Relaxed structures from a DFT study of Bi on Ir's site at the intrinsic stacking fault on (111) in Ir (Fm-3m)

They can include metastable forms and reference structures, such as a clean host or a free molecule. Learned potentials proposed many of the starting structures, and made any amorphous part.

A guest at one site (BiIr131), relaxed in r2SCAN:
132
Lattice="8.1569 -4.7094 0 0 9.4187 0 0 0 24.4309" pbc="T T T"
Ir 5.436 -3.138 2.205
Ir 1.359 -0.785 2.208
Ir 4.08 -0.786 2.209
Ir 6.795 -0.784 2.205
Ir 0 1.57 2.208
Ir 2.719 1.57 2.208
Ir 5.44 1.572 2.205
Ir 1.359 3.926 2.209
Ir 4.081 3.925 2.205
Ir 6.796 3.924 2.209
Ir 0.001 6.277 2.205
Ir 2.718 6.277 2.205
Ir 6.798 -3.925 4.418
Ir 2.719 -1.569 4.418
Ir 5.44 -1.571 4.427
Ir 1.359 0.785 4.426
Ir 4.078 0.784 4.418
Ir 6.797 0.785 4.421
Ir 0.001 3.139 4.418
Ir 2.718 3.139 4.418
Ir 5.436 3.138 4.427
Ir 1.359 5.497 4.427
Ir 4.078 5.494 4.421
Ir 0 7.85 4.418
Ir 6.781 -2.345 6.622
Ir 2.721 -0.001 6.642
Ir 5.435 0.004 6.642
Ir 8.155 -0.004 6.642
Ir 1.359 2.357 6.642
Ir 4.095 2.364 6.622
Ir 6.802 2.355 6.642
Ir 2.721 4.705 6.642
Ir 5.441 4.713 6.642
Ir 8.155 4.708 6.642
Ir 1.359 7.045 6.622
Ir 4.074 7.064 6.642
Ir 8.125 -3.121 8.816
Ir 2.751 1.588 8.816
Ir 1.359 8.597 8.816
Ir 5.434 -3.135 8.851
Ir 4.07 -0.78 8.866
Ir 6.791 -0.783 8.851
Ir 5.442 1.574 8.851
Ir 1.359 3.914 8.866
Ir 4.084 3.926 8.851
Ir 6.806 3.93 8.866
Ir 0.002 6.273 8.851
Ir 2.717 6.273 8.851
Ir 5.446 -1.575 11.085
Ir 8.128 -1.504 11.084
Bi 1.359 0.785 11.125
Ir 4.15 0.777 11.084
Ir 6.797 0.785 11.083
Ir 5.429 3.135 11.085
Ir 8.114 3.081 11.084
Ir 2.748 3.206 11.084
Ir 1.359 5.504 11.085
Ir 4.078 5.494 11.083
Ir 6.725 5.487 11.084
Ir 2.762 7.791 11.084
Ir 4.066 -0.777 13.343
Ir 1.359 3.91 13.343
Ir 6.81 3.932 13.343
Ir 8.098 -3.106 13.389
Ir 6.798 -0.776 13.352
Ir 2.778 1.604 13.389
Ir 5.445 1.565 13.352
Ir 8.149 1.566 13.352
Ir 4.078 3.933 13.352
Ir 2.726 6.275 13.352
Ir 5.431 6.275 13.352
Ir 1.359 8.566 13.389
Ir 2.727 -1.57 15.573
Ir 5.439 -1.571 15.568
Ir 1.359 0.785 15.558
Ir 4.083 0.778 15.573
Ir 6.797 0.785 15.569
Ir 0.004 3.147 15.573
Ir 2.715 3.147 15.573
Ir 5.436 3.139 15.568
Ir 8.149 3.139 15.573
Ir 1.359 5.496 15.568
Ir 4.078 5.494 15.569
Ir 6.793 5.487 15.573
Ir 4.079 -2.355 17.778
Ir 6.795 -2.353 17.777
Ir 0 0 17.773
Ir 2.719 0 17.773
Ir 5.438 0 17.778
Ir 1.359 2.354 17.773
Ir 4.081 2.356 17.777
Ir 6.797 2.355 17.778
Ir 0 4.71 17.778
Ir 2.719 4.71 17.778
Ir 5.438 4.709 17.778
Ir 1.359 7.061 17.777
Ir 5.439 -3.14 19.996
Ir 1.359 -0.784 19.993
Ir 4.079 -0.785 19.996
Ir 6.798 -0.785 19.996
Ir 0.001 1.569 19.993
Ir 2.718 1.569 19.993
Ir 5.437 1.569 19.996
Ir 1.359 3.925 19.996
Ir 4.077 3.924 19.996
Ir 6.797 3.924 19.996
Ir 0 6.28 19.996
Ir 2.719 6.28 19.996
Ir 6.797 -3.925 22.209
Ir 2.719 -1.57 22.209
Ir 5.437 -1.569 22.21
Ir 1.359 0.785 22.209
Ir 4.079 0.784 22.209
Ir 6.797 0.785 22.208
Ir 0 3.14 22.209
Ir 2.719 3.14 22.209
Ir 5.439 3.14 22.21
Ir 1.359 5.493 22.21
Ir 4.078 5.494 22.208
Ir 0 7.849 22.209
Ir 4.078 -2.354 24.424
Ir 6.798 -2.355 24.424
Ir 0.002 0.001 24.421
Ir 2.717 0.001 24.421
Ir 5.437 0 24.424
Ir 1.359 2.353 24.421
Ir 4.078 2.354 24.424
Ir 6.798 2.355 24.424
Ir 0 4.709 24.424
Ir 2.719 4.709 24.424
Ir 5.438 4.709 24.424
Ir 1.359 7.064 24.424

A guest at one site (BiIr131), relaxed in r2SCAN:
132
Lattice="8.1569 -4.7094 0 0 9.4187 0 0 0 24.4309" pbc="T T T"
Ir 5.438 -3.14 2.203
Ir 1.359 -0.785 2.199
Ir 4.079 -0.785 2.199
Ir 6.799 -0.786 2.209
Ir -0.001 1.569 2.199
Ir 2.719 1.57 2.204
Ir 5.439 1.569 2.199
Ir 1.36 3.925 2.199
Ir 4.078 3.925 2.199
Ir 6.796 3.924 2.209
Ir 0 6.279 2.203
Ir 2.719 6.281 2.209
Ir 6.799 -3.922 4.423
Ir 5.435 -1.57 4.423
Ir 8.144 -1.562 4.4
Ir 1.357 0.784 4.415
Ir 4.081 0.784 4.415
Ir 6.796 0.788 4.423
Ir 2.719 3.142 4.415
Ir 5.451 3.147 4.4
Ir 1.358 5.491 4.423
Ir 4.08 5.491 4.423
Ir 0.003 7.849 4.423
Ir 2.719 7.834 4.4
Ir 6.79 -2.351 6.643
Ir 2.719 -0.043 6.59
Ir 8.15 0.005 6.643
Ir 1.322 2.376 6.59
Ir 4.116 2.376 6.59
Ir 6.805 2.358 6.643
Ir 5.445 4.714 6.643
Ir 1.359 7.056 6.643
Ir 4.079 7.056 6.643
Ir 0.007 0.004 6.655
Ir 5.431 0.004 6.655
Ir 2.719 4.702 6.655
Ir 5.438 -3.14 8.867
Ir 8.098 -3.137 8.872
Ir 4.106 -0.837 8.872
Ir 6.798 -0.785 8.873
Bi 2.719 1.57 8.889
Ir 5.497 1.572 8.872
Ir 6.797 3.924 8.873
Ir 1.328 3.974 8.872
Ir 4.11 3.974 8.872
Ir 0 6.279 8.867
Ir 2.719 6.28 8.873
Ir 1.332 8.581 8.872
Ir 6.79 -3.921 11.098
Ir 2.719 -1.555 11.096
Ir 5.439 -1.578 11.098
Ir 6.805 0.788 11.098
Ir 0.013 3.132 11.096
Ir 5.425 3.132 11.096
Ir 1.353 5.499 11.098
Ir 4.085 5.499 11.098
Ir -0.001 7.841 11.098
Ir 1.307 0.754 11.158
Ir 4.131 0.754 11.158
Ir 2.719 3.2 11.158
Ir 5.438 -3.14 13.346
Ir 6.796 -0.784 13.349
Ir 2.719 1.57 13.342
Ir 6.799 3.925 13.349
Ir 0 6.279 13.346
Ir 2.719 6.277 13.349
Ir 8.149 -3.135 13.359
Ir 4.078 -0.794 13.359
Ir 5.446 1.575 13.359
Ir 1.351 3.929 13.359
Ir 4.086 3.929 13.359
Ir 1.36 8.625 13.359
Ir 6.798 -3.923 15.559
Ir 5.436 -1.57 15.559
Ir 8.155 -1.569 15.567
Ir 1.361 0.786 15.561
Ir 4.077 0.786 15.561
Ir 6.797 0.786 15.559
Ir 2.719 3.138 15.561
Ir 5.44 3.141 15.567
Ir 1.359 5.493 15.559
Ir 4.079 5.493 15.559
Ir 0.002 7.849 15.559
Ir 2.719 7.847 15.567
Ir 4.079 -2.354 17.771
Ir 6.798 -2.356 17.771
Ir -0.001 0 17.77
Ir 2.719 0 17.771
Ir 5.439 0 17.77
Ir 1.359 2.355 17.771
Ir 4.079 2.355 17.771
Ir 6.797 2.353 17.771
Ir 0.001 4.71 17.771
Ir 2.719 4.71 17.77
Ir 5.437 4.71 17.771
Ir 1.359 7.065 17.771
Ir 5.438 -3.14 19.987
Ir 1.36 -0.785 19.989
Ir 4.078 -0.785 19.989
Ir 6.797 -0.785 19.99
Ir 0 1.57 19.989
Ir 2.719 1.57 19.989
Ir 5.438 1.57 19.989
Ir 1.359 3.924 19.989
Ir 4.079 3.924 19.989
Ir 6.798 3.925 19.99
Ir 0 6.279 19.987
Ir 2.719 6.278 19.99
Ir 6.798 -3.924 22.205
Ir 2.719 -1.57 22.205
Ir 5.437 -1.569 22.205
Ir 1.36 0.785 22.201
Ir 4.078 0.785 22.201
Ir 6.797 0.785 22.205
Ir 0 3.14 22.205
Ir 2.719 3.139 22.201
Ir 5.438 3.14 22.205
Ir 1.359 5.493 22.205
Ir 4.078 5.493 22.205
Ir 0.001 7.849 22.205
Ir 6.796 -2.354 24.418
Ir 0 0 24.42
Ir 2.719 0.001 24.418
Ir 5.438 0 24.42
Ir 8.155 0.001 24.418
Ir 1.36 2.354 24.418
Ir 4.078 2.354 24.418
Ir 6.799 2.356 24.418
Ir 2.719 4.709 24.42
Ir 5.439 4.71 24.418
Ir 1.36 7.062 24.418
Ir 4.078 7.062 24.418

A guest at one site (BiIr131), relaxed in r2SCAN:
132
Lattice="8.1569 -4.7094 0 0 9.4187 0 0 0 24.4309" pbc="T T T"
Ir 5.425 -3.132 2.181
Ir 1.362 -0.786 2.194
Ir 4.077 -0.781 2.205
Ir 6.795 -0.788 2.205
Ir 0 1.573 2.194
Ir 2.732 1.577 2.181
Ir 5.442 1.569 2.205
Ir 1.362 3.922 2.205
Ir 4.08 3.928 2.205
Ir 6.795 3.923 2.194
Ir 0 6.264 2.181
Ir 2.715 6.278 2.205
Ir 6.761 -3.904 4.364
Ir 2.714 -1.567 4.431
Ir 5.433 -1.566 4.422
Ir 1.396 0.806 4.364
Ir 4.084 0.787 4.422
Ir 6.796 0.779 4.422
Ir 0 3.134 4.431
Ir 2.724 3.144 4.422
Ir 5.443 3.142 4.431
Ir 1.361 5.488 4.422
Ir 4.073 5.496 4.422
Ir 0 7.807 4.364
Ir 4.078 -2.355 6.66
Ir 6.767 -2.301 6.66
Bi 0 0 6.651
Ir 2.78 0 6.66
Ir 5.438 0 6.659
Ir 6.767 2.301 6.66
Ir 1.39 2.408 6.66
Ir 4.079 2.355 6.66
Ir 0 4.709 6.66
Ir 2.719 4.709 6.659
Ir 5.376 4.709 6.66
Ir 1.39 7.011 6.66
Ir 5.443 -3.143 8.878
Ir 1.391 -0.803 8.944
Ir 4.085 -0.789 8.887
Ir 6.797 -0.777 8.887
Ir 0 1.606 8.944
Ir 2.714 1.567 8.878
Ir 5.431 1.566 8.887
Ir 1.36 3.932 8.887
Ir 4.071 3.921 8.887
Ir 6.766 3.906 8.944
Ir 0 6.285 8.878
Ir 2.726 6.275 8.887
Ir 6.793 -3.922 11.112
Ir 2.733 -1.578 11.124
Ir 5.443 -1.569 11.097
Ir 1.364 0.787 11.112
Ir 4.077 0.78 11.097
Ir 6.794 0.789 11.097
Ir 2.714 3.141 11.097
Ir 5.424 3.132 11.124
Ir 0 3.155 11.124
Ir 1.363 5.498 11.097
Ir 4.08 5.489 11.097
Ir 0 7.844 11.112
Ir 5.436 -3.139 13.347
Ir 1.362 -0.786 13.347
Ir 4.078 -0.786 13.345
Ir 6.798 -0.785 13.345
Ir 0 1.573 13.347
Ir 2.721 1.571 13.347
Ir 5.438 1.571 13.345
Ir 1.359 3.924 13.345
Ir 4.079 3.924 13.345
Ir 6.795 3.923 13.347
Ir 0 6.277 13.347
Ir 2.719 6.28 13.345
Ir 6.797 -3.924 15.554
Ir 2.72 -1.571 15.556
Ir 5.439 -1.57 15.553
Ir 1.36 0.785 15.554
Ir 4.078 0.783 15.553
Ir 6.796 0.786 15.553
Ir 0 3.141 15.556
Ir 2.717 3.14 15.553
Ir 5.437 3.139 15.556
Ir 1.36 5.495 15.553
Ir 4.079 5.493 15.553
Ir 0 7.849 15.554
Ir 4.078 -2.354 17.766
Ir 6.797 -2.355 17.765
Ir 0 0 17.763
Ir 2.719 0 17.765
Ir 5.438 0 17.762
Ir 1.359 2.354 17.765
Ir 4.079 2.355 17.766
Ir 6.798 2.355 17.765
Ir 0 4.709 17.766
Ir 2.719 4.709 17.762
Ir 5.438 4.709 17.765
Ir 1.359 7.064 17.765
Ir 5.438 -3.14 19.984
Ir 1.359 -0.784 19.981
Ir 4.079 -0.785 19.984
Ir 6.797 -0.785 19.984
Ir 0 1.569 19.981
Ir 2.719 1.57 19.984
Ir 5.438 1.57 19.984
Ir 1.36 3.924 19.984
Ir 4.078 3.925 19.984
Ir 6.798 3.925 19.981
Ir 0 6.279 19.984
Ir 2.719 6.279 19.984
Ir 6.798 -3.925 22.199
Ir 2.718 -1.569 22.2
Ir 5.436 -1.569 22.198
Ir 1.359 0.785 22.199
Ir 4.08 0.786 22.198
Ir 6.798 0.783 22.198
Ir 0 3.139 22.2
Ir 2.721 3.14 22.198
Ir 5.439 3.14 22.2
Ir 1.359 5.492 22.198
Ir 4.077 5.496 22.198
Ir 0 7.85 22.199
Ir 4.08 -2.355 24.42
Ir 6.798 -2.354 24.41
Ir 0 0 24.415
Ir 2.719 -0.001 24.41
Ir 5.438 0 24.415
Ir 1.359 2.355 24.41
Ir 4.077 2.354 24.42
Ir 6.796 2.355 24.41
Ir 0 4.711 24.42
Ir 2.719 4.709 24.415
Ir 5.438 4.708 24.41
Ir 1.36 7.064 24.41

A guest at one site (BiIr131), relaxed in r2SCAN:
132
Lattice="8.1569 -4.7094 0 0 9.4187 0 0 0 24.4309" pbc="T T T"
Ir 5.438 -3.14 2.215
Ir 8.096 -3.139 2.215
Ir 4.109 -0.838 2.215
Ir 6.798 -0.785 2.216
Bi 2.719 1.57 2.218
Ir 5.499 1.57 2.215
Ir 6.797 3.924 2.216
Ir 1.329 3.977 2.215
Ir 4.109 3.977 2.215
Ir 0 6.279 2.215
Ir 2.719 6.28 2.216
Ir 1.329 8.581 2.215
Ir 2.719 -1.563 4.439
Ir 5.443 -1.575 4.448
Ir 6.804 0.783 4.448
Ir 0.006 3.136 4.439
Ir 5.432 3.136 4.439
Ir 8.151 3.135 4.448
Ir 1.358 5.501 4.448
Ir 4.08 5.501 4.448
Ir 6.79 5.492 4.448
Ir 1.323 0.764 4.505
Ir 4.115 0.764 4.505
Ir 2.719 3.182 4.505
Ir 4.081 -2.351 6.67
Ir 6.799 -2.359 6.67
Ir 2.719 -0.003 6.679
Ir 5.451 -0.008 6.694
Ir 1.357 2.356 6.679
Ir 4.081 2.356 6.679
Ir 6.795 2.351 6.67
Ir 0.005 4.71 6.67
Ir 2.719 4.725 6.694
Ir 5.433 4.71 6.67
Ir 8.144 4.702 6.694
Ir 1.357 7.068 6.67
Ir 5.438 -3.14 8.885
Ir 1.36 -0.785 8.891
Ir 4.078 -0.785 8.891
Ir 6.797 -0.785 8.881
Ir 0 1.571 8.891
Ir 2.719 1.57 8.884
Ir 5.438 1.571 8.891
Ir 1.359 3.924 8.891
Ir 4.079 3.924 8.891
Ir 6.798 3.925 8.881
Ir 0 6.279 8.885
Ir 2.719 6.279 8.881
Ir 2.719 -1.568 11.094
Ir 5.44 -1.571 11.096
Ir 1.359 0.785 11.095
Ir 4.078 0.785 11.095
Ir 6.799 0.783 11.096
Ir 0.001 3.139 11.094
Ir 2.719 3.14 11.095
Ir 5.437 3.139 11.094
Ir 8.155 3.139 11.096
Ir 1.36 5.497 11.096
Ir 4.078 5.497 11.096
Ir 6.795 5.493 11.096
Ir 5.438 -3.14 13.334
Ir 1.358 -0.785 13.336
Ir 4.08 -0.785 13.336
Ir 6.797 -0.785 13.337
Ir -0.001 1.569 13.336
Ir 2.719 1.57 13.333
Ir 5.439 1.569 13.336
Ir 1.36 3.926 13.336
Ir 4.078 3.926 13.336
Ir 6.798 3.925 13.337
Ir 0 6.279 13.334
Ir 2.719 6.279 13.337
Ir 6.797 -3.925 15.546
Ir 2.719 -1.57 15.544
Ir 5.438 -1.569 15.546
Ir 1.361 0.786 15.541
Ir 4.077 0.786 15.541
Ir 6.797 0.784 15.546
Ir -0.001 3.14 15.544
Ir 2.719 3.138 15.541
Ir 5.438 3.14 15.544
Ir 1.36 5.494 15.546
Ir 4.078 5.494 15.546
Ir 0 7.849 15.546
Ir 6.796 -2.353 17.754
Ir 0.001 0 17.757
Ir 2.719 0 17.754
Ir 5.437 0 17.757
Ir 8.155 0 17.754
Ir 1.36 2.355 17.754
Ir 4.078 2.355 17.754
Ir 6.799 2.356 17.754
Ir 2.719 4.708 17.757
Ir 5.44 4.71 17.754
Ir 1.36 7.062 17.754
Ir 4.078 7.062 17.754
Ir 5.438 -3.14 19.975
Ir 1.359 -0.785 19.97
Ir 4.079 -0.785 19.97
Ir 6.799 -0.786 19.98
Ir 0 1.569 19.97
Ir 2.719 1.57 19.976
Ir 5.438 1.569 19.97
Ir 1.36 3.925 19.97
Ir 4.078 3.925 19.97
Ir 6.796 3.924 19.98
Ir 0 6.279 19.975
Ir 2.719 6.281 19.98
Ir 6.8 -3.921 22.195
Ir 5.433 -1.57 22.195
Ir 8.143 -1.562 22.171
Ir 1.357 0.784 22.186
Ir 4.081 0.784 22.186
Ir 6.795 0.789 22.195
Ir 2.719 3.142 22.186
Ir 5.451 3.147 22.171
Ir 1.357 5.49 22.195
Ir 4.081 5.49 22.195
Ir 0.004 7.849 22.195
Ir 2.719 7.833 22.171
Ir 6.791 -2.353 24.412
Ir 0.006 0.004 24.422
Ir 2.719 -0.04 24.358
Ir 5.432 0.004 24.422
Ir 8.152 0.004 24.412
Ir 1.325 2.375 24.358
Ir 4.113 2.375 24.358
Ir 6.803 2.357 24.412
Ir 2.719 4.702 24.422
Ir 5.443 4.713 24.412
Ir 1.358 7.058 24.412
Ir 4.08 7.058 24.412

A guest at one site (BiIr131), relaxed in r2SCAN:
132
Lattice="8.1569 -4.7094 0 0 9.4187 0 0 0 24.4309" pbc="T T T"
Ir 5.444 -3.143 2.219
Ir 4.084 -0.788 2.229
Ir 6.797 -0.778 2.229
Ir 2.713 1.566 2.219
Ir 5.433 1.566 2.229
Ir 1.36 3.931 2.229
Ir 4.073 3.922 2.229
Ir 0 6.286 2.219
Ir 2.724 6.276 2.229
Ir 1.394 -0.805 2.285
Ir 0 1.609 2.285
Ir 6.763 3.905 2.285
Ir 5.442 -1.57 4.446
Ir 4.077 0.781 4.446
Ir 6.795 0.788 4.446
Ir 2.715 3.14 4.446
Ir 1.362 5.498 4.446
Ir 4.08 5.49 4.446
Ir 6.794 -3.923 4.456
Ir 2.733 -1.578 4.47
Ir 1.362 0.787 4.456
Ir 5.423 3.131 4.47
Ir 0 3.156 4.47
Ir 0 7.846 4.456
Ir 4.077 -2.354 6.665
Ir 6.797 -2.355 6.676
Ir 0 0 6.669
Ir 2.719 0 6.676
Ir 5.438 0 6.67
Ir 1.36 2.355 6.676
Ir 4.08 2.356 6.665
Ir 6.797 2.354 6.676
Ir 0 4.707 6.665
Ir 2.719 4.709 6.67
Ir 5.438 4.709 6.676
Ir 1.359 7.064 6.676
Ir 5.437 -3.139 8.879
Ir 1.359 -0.785 8.882
Ir 4.08 -0.786 8.883
Ir 6.798 -0.783 8.883
Ir 0 1.569 8.882
Ir 2.72 1.57 8.879
Ir 5.436 1.569 8.883
Ir 1.359 3.927 8.883
Ir 4.077 3.923 8.883
Ir 6.798 3.925 8.882
Ir 0 6.278 8.879
Ir 2.721 6.278 8.883
Ir 6.799 -3.925 11.092
Ir 2.718 -1.569 11.091
Ir 5.438 -1.57 11.09
Ir 1.358 0.784 11.092
Ir 4.078 0.785 11.09
Ir 6.797 0.786 11.09
Ir 0 3.139 11.091
Ir 2.718 3.139 11.09
Ir 5.439 3.14 11.091
Ir 1.359 5.495 11.09
Ir 4.079 5.494 11.09
Ir 0 7.851 11.092
Ir 5.439 -3.14 13.331
Ir 1.358 -0.784 13.329
Ir 4.078 -0.785 13.331
Ir 6.797 -0.786 13.331
Ir 0 1.568 13.329
Ir 2.718 1.569 13.331
Ir 5.438 1.57 13.331
Ir 1.359 3.924 13.331
Ir 4.079 3.925 13.331
Ir 6.799 3.925 13.329
Ir 0 6.28 13.331
Ir 2.718 6.28 13.331
Ir 6.798 -3.925 15.539
Ir 2.72 -1.57 15.542
Ir 5.436 -1.569 15.538
Ir 1.359 0.785 15.539
Ir 4.08 0.786 15.538
Ir 6.798 0.783 15.538
Ir 0 3.14 15.542
Ir 2.721 3.14 15.538
Ir 5.437 3.139 15.542
Ir 1.359 5.492 15.538
Ir 4.077 5.496 15.538
Ir 0 7.849 15.539
Ir 6.797 -2.354 17.746
Ir 2.719 0 17.746
Ir 1.359 2.355 17.746
Ir 6.797 2.355 17.746
Ir 5.438 4.709 17.746
Ir 1.36 7.064 17.746
Ir 4.08 -2.356 17.756
Ir 0 0 17.752
Ir 5.438 0 17.751
Ir 4.077 2.354 17.756
Ir 0 4.711 17.756
Ir 2.719 4.709 17.751
Ir 5.423 -3.131 19.951
Ir 1.362 -0.787 19.965
Ir 4.077 -0.781 19.976
Ir 6.795 -0.788 19.976
Ir 0 1.573 19.965
Ir 2.733 1.578 19.951
Ir 5.442 1.57 19.976
Ir 1.362 3.921 19.976
Ir 4.08 3.928 19.976
Ir 6.794 3.923 19.965
Ir 0 6.262 19.951
Ir 2.715 6.279 19.976
Ir 6.763 -3.905 22.136
Ir 1.394 0.805 22.136
Ir 0 7.809 22.136
Ir 2.713 -1.566 22.202
Ir 5.433 -1.566 22.192
Ir 4.084 0.788 22.192
Ir 6.797 0.778 22.192
Ir 0 3.132 22.202
Ir 2.724 3.143 22.192
Ir 5.444 3.143 22.202
Ir 1.36 5.488 22.192
Ir 4.073 5.497 22.192
Ir 4.078 -2.355 24.426
Ir 6.767 -2.302 24.426
Bi 0 0 24.426
Ir 2.78 0 24.426
Ir 5.438 0 24.426
Ir 6.767 2.302 24.426
Ir 1.39 2.408 24.426
Ir 4.078 2.355 24.426
Ir 0 4.709 24.426
Ir 2.719 4.709 24.426
Ir 5.377 4.709 24.426
Ir 1.39 7.011 24.426
